Relaxed crystal structures

NaHgP (P63mc), relaxed in r2SCAN:
{"group": "P6_3mc", "cell": {"a": 4.355, "c": 8.433}, "sites": [["Na", "2a", 0, 0, 0], ["Hg", "2b", "1/3", "2/3", 0.7446], ["P", "2b", "1/3", "2/3", 0.2596]]}

NaSnP (P63mc), relaxed in r2SCAN:
{"group": "P6_3mc", "cell": {"a": 3.881, "c": 12.106}, "sites": [["Na", "2a", 0, 0, 0], ["Sn", "2b", "1/3", "2/3", 0.2307], ["P", "2b", "1/3", "2/3", 0.8403]]}

NaSnP (R3m), relaxed in r2SCAN:
{"group": "R3m", "cell": {"a": 3.88, "c": 17.828}, "sites": [["Na", "3a", 0, 0, 0.187], ["Sn", "3a", 0, 0, -0.0008], ["P", "3a", 0, 0, 0.4069]]}

NaPbP (R3m), relaxed in r2SCAN:
{"group": "R3m", "cell": {"a": 4.018, "c": 17.705}, "sites": [["Na", "3a", 0, 0, 0.1878], ["Pb", "3a", 0, 0, 0.0029], ["P", "3a", 0, 0, 0.4159]]}

NaGeP (R3m), relaxed in r2SCAN:
{"group": "R3m", "cell": {"a": 3.645, "c": 17.002}, "sites": [["Na", "3a", 0, 0, 0.194], ["Ge", "3a", 0, 0, -0.0011], ["P", "3a", 0, 0, 0.401]]}

NaZnP (P-6m2), relaxed in r2SCAN:
{"group": "P-6m2", "cell": {"a": 3.987, "c": 4.499}, "sites": [["Na", "1a", 0, 0, 0], ["Zn", "1d", "1/3", "2/3", 0.5], ["P", "1f", "2/3", "1/3", 0.5]]}
